Relaxed surfaces of Ca4Fe14O25 (C2)

Miller indices refer to the conventional cell with roughly a = 10.4 Å, b = 6.0 Å, c = 16.4 Å, beta = 102.2°. A slab's termination, or an adsorbate's site, needn't be the most stable one. Unless it was free, the lattice is the bulk crystal's, which may come from another functional.

A (001) slab (8 Ca, 28 Fe and 50 O atoms, net moment 40 μB), relaxed in r2SCAN+U:
86
Lattice="6.0164 0 0 0 10.2715 0 0 0 31.0726" pbc="T T F"
Fe 3.016 0.176 7.893
O 1.593 9.645 8.747
O 3.002 1.76 8.803
O 1.558 4.375 8.837
O 4.456 4.387 8.846
O 4.425 9.635 8.752
O 2.998 6.994 8.86
O 6.011 7.04 8.85
O 6.005 1.767 8.977
Fe -0.001 3.598 9.602
Fe 1.487 6.099 9.707
Fe 4.517 6.106 9.722
Fe 6.003 8.665 9.727
Fe 3.004 3.598 9.78
Fe 2.998 8.572 9.928
Fe 1.439 1.046 10.079
Fe 4.565 1.076 10.094
O 0.029 5.268 10.91
O 1.521 2.694 11.033
O 4.427 2.755 11.023
O 2.999 5.332 11.008
O 4.518 7.888 10.951
O 1.455 7.968 10.952
O 3.042 0.146 11.055
O 6.006 0.084 11.063
Ca 0.002 6.98 12.52
Ca 2.996 1.912 12.718
Ca 6.004 3.6 12.661
Ca 3.011 8.726 12.8
Fe 2.994 5.308 12.885
Fe 6.011 0.111 12.971
O 1.739 0.195 13.615
O 5.098 1.631 13.569
O 2.125 3.819 13.613
O 4.741 5.36 13.593
O 2.04 6.799 13.571
O 5.183 8.847 13.62
O 5.995 3.558 15.279
O 3.006 8.708 15.294
Fe 2.007 0.176 15.534
O 3.032 1.894 15.463
Fe 5.02 1.88 15.54
Fe 1.978 3.608 15.545
Fe 4.986 5.269 15.527
Fe 2.011 6.997 15.533
Fe 5.015 8.701 15.539
O 0.024 6.983 15.61
O 6.014 0.169 15.778
O 2.986 5.318 15.793
O 2.175 0.03 17.453
O 5.048 2.078 17.501
O 1.733 3.517 17.48
O 5.133 5.058 17.46
O 2.09 7.246 17.503
O 4.748 8.681 17.457
Fe 3.003 8.765 18.101
Fe 6.002 3.568 18.187
Ca 0.003 0.15 18.272
Ca 2.995 5.276 18.412
Ca 6.004 6.965 18.354
Ca 3.01 1.896 18.553
O 1.419 6.121 20.049
O 4.529 6.183 20.039
O 0.034 8.73 20.018
O 2.998 8.793 20.01
O 4.463 0.909 20.121
O 1.51 0.988 20.122
O 6.007 3.544 20.064
O 3.037 3.608 20.163
Fe 1.557 7.801 20.978
Fe 4.447 7.83 20.994
Fe 6.007 0.305 21.145
Fe 2.995 0.211 21.345
Fe 6.012 5.279 21.293
Fe 1.508 2.771 21.35
Fe 4.495 2.778 21.366
Fe 3.008 5.279 21.471
O 2.997 7.11 22.096
O 3.003 1.836 22.222
O 6.006 1.883 22.213
O 1.448 4.489 22.227
O 4.566 4.502 22.236
O 6.01 7.117 22.269
O 1.416 9.513 22.32
O 4.601 9.503 22.326
Fe 0.008 8.701 23.179

A (001) slab (4 Ca, 14 Fe and 25 O atoms, net moment 17.4 μB), relaxed in r2SCAN+U with the first 18 atoms held:
43
Lattice="5.9519 0 0 2.9111 5.1914 0 0 0 30.3799" pbc="T T F"
Ca 2.764 1.624 12.538
Ca 5.798 3.407 12.811
Fe 8.724 5.114 12.915
O 4.871 1.401 13.586
O 1.999 3.532 13.591
O 4.513 5.167 13.611
O 5.787 3.392 15.279
O 2.809 1.666 15.536
Fe 4.798 1.652 15.522
Fe 7.76 3.374 15.536
Fe 4.759 5.115 15.55
O 8.709 5.104 15.794
O 4.873 1.891 17.461
O 7.529 3.284 17.481
O 4.942 4.929 17.487
Fe 5.77 3.384 18.158
Ca 8.691 5.101 18.261
Ca 2.867 1.684 18.534
Fe 4.308 2.542 7.758
O 2.875 1.692 8.706
O 5.764 1.668 8.703
O 4.266 4.236 8.706
O 7.301 4.284 8.886
Fe 1.375 0.817 9.592
Fe 5.833 3.432 9.837
Fe 4.353 0.759 9.923
Fe 2.768 3.436 9.927
O 7.263 2.441 10.896
O 5.735 5.151 10.912
O 4.294 2.562 10.954
O 8.766 5.144 10.999
O 5.721 3.434 19.993
O 4.327 0.725 20.079
O 1.306 0.909 20.064
O 2.756 3.357 20.107
Fe 7.324 2.509 21.196
Fe 5.785 5.116 21.227
Fe 4.319 2.537 21.36
Fe 8.744 5.14 21.359
O 2.869 1.62 22.129
O 5.921 1.743 22.114
O 7.247 4.125 22.109
O 4.316 4.285 22.118
